Co6ZrSi4 (P-6m2)

The starting structure is a guess, made by putting other elements into another crystal's structure, and relaxing or resizing it with learned potentials.

Method
The geometry is from PBEsol (VASP, 500 eV cutoff) under symmetry constraints. Single-point runs followed with the hybrid HSE06 (VASP) and r2SCAN (Quantum ESPRESSO). Values from the machine-learned potential PET-OMat-S follow a separate relaxation.

Computing times, on virtual CPUs of a shared Intel Xeon server
Method | k-points | One run
PBEsol (VASP) | 6×6×10 | not given
r2SCAN (Quantum ESPRESSO) | 6×6×10 | 7.6 min on 12 CPUs
HSE06 (VASP) | 6×6×10 | not given
RPA@r2SCAN (VASP) | n/a | not given
PET-OMat-S | n/a | under 1 s on 1 CPU
One run is the wall time to compute the 11-atom cell from scratch, at fixed geometry with those k-points, plus any analysis of its bands, orbitals and charges, which differs between methods. HSE06 (VASP) takes its exact exchange from every second k-point along each axis. The RPA's time for a cell covers about twenty starts of its program, on the primitive cell and several k-meshes, which count as one run.

The properties listed below are for a state with no moment on Co. HSE06 tends to make a metal's bands too wide and its moments too large, so a GGA is often nearer to measurement. The density of states is a broadened average over interpolated bands, and can be 20% or more from the value at the Fermi level itself.

Properties
Property | Method and value
Formation energy (eV/atom) | PBEsol gives −0.734, PET-OMat-S gives −0.653
Volume per atom (Å³) | PBEsol gives 11.60, PET-OMat-S gives 11.96
Bulk modulus (GPa) | PET-OMat-S gives 204
Density of states within 0.4 eV of E_F (states/eV per atom) | PBEsol gives 0.65, HSE06 gives 0.28, r2SCAN gives 0.59

It has no band gap in PBEsol, and the states at the Fermi level are mainly Co d. It has none in HSE06 either.

Stability
At 0 K, PET-OMat-S finds no imaginary vibration in a supercell of 22 atoms. The RPA's numerical error is about 5 meV per atom in a crystal with a clear gap and 15 in one without, or at times three times that, so it doesn't resolve smaller differences. Its formation energies count from magnetic elements whose own energies can be 0.1 to 0.2 eV per atom off. In RPA@r2SCAN (VASP), at the PBEsol geometry and so with some strain energy, this crystal's formation energy from the elements is −0.495 eV/atom.

Structure
The crystal is hexagonal (P-6m2). Its primitive cell in extended XYZ format, in Å:
11
Lattice="6.4607 0 0 -3.2304 5.5951 0 0 0 3.5289" pbc="T T T"
Si 0 3.73 0
Si 4.551 1.103 1.764
Si 1.91 1.103 1.764
Si 3.23 3.39 1.764
Co 1.943 2.608 0
Co 4.518 2.608 0
Co 3.23 0.378 0
Co -1.268 4.462 1.764
Co 1.268 4.462 1.764
Co 0 2.266 1.764
Zr 0 0 0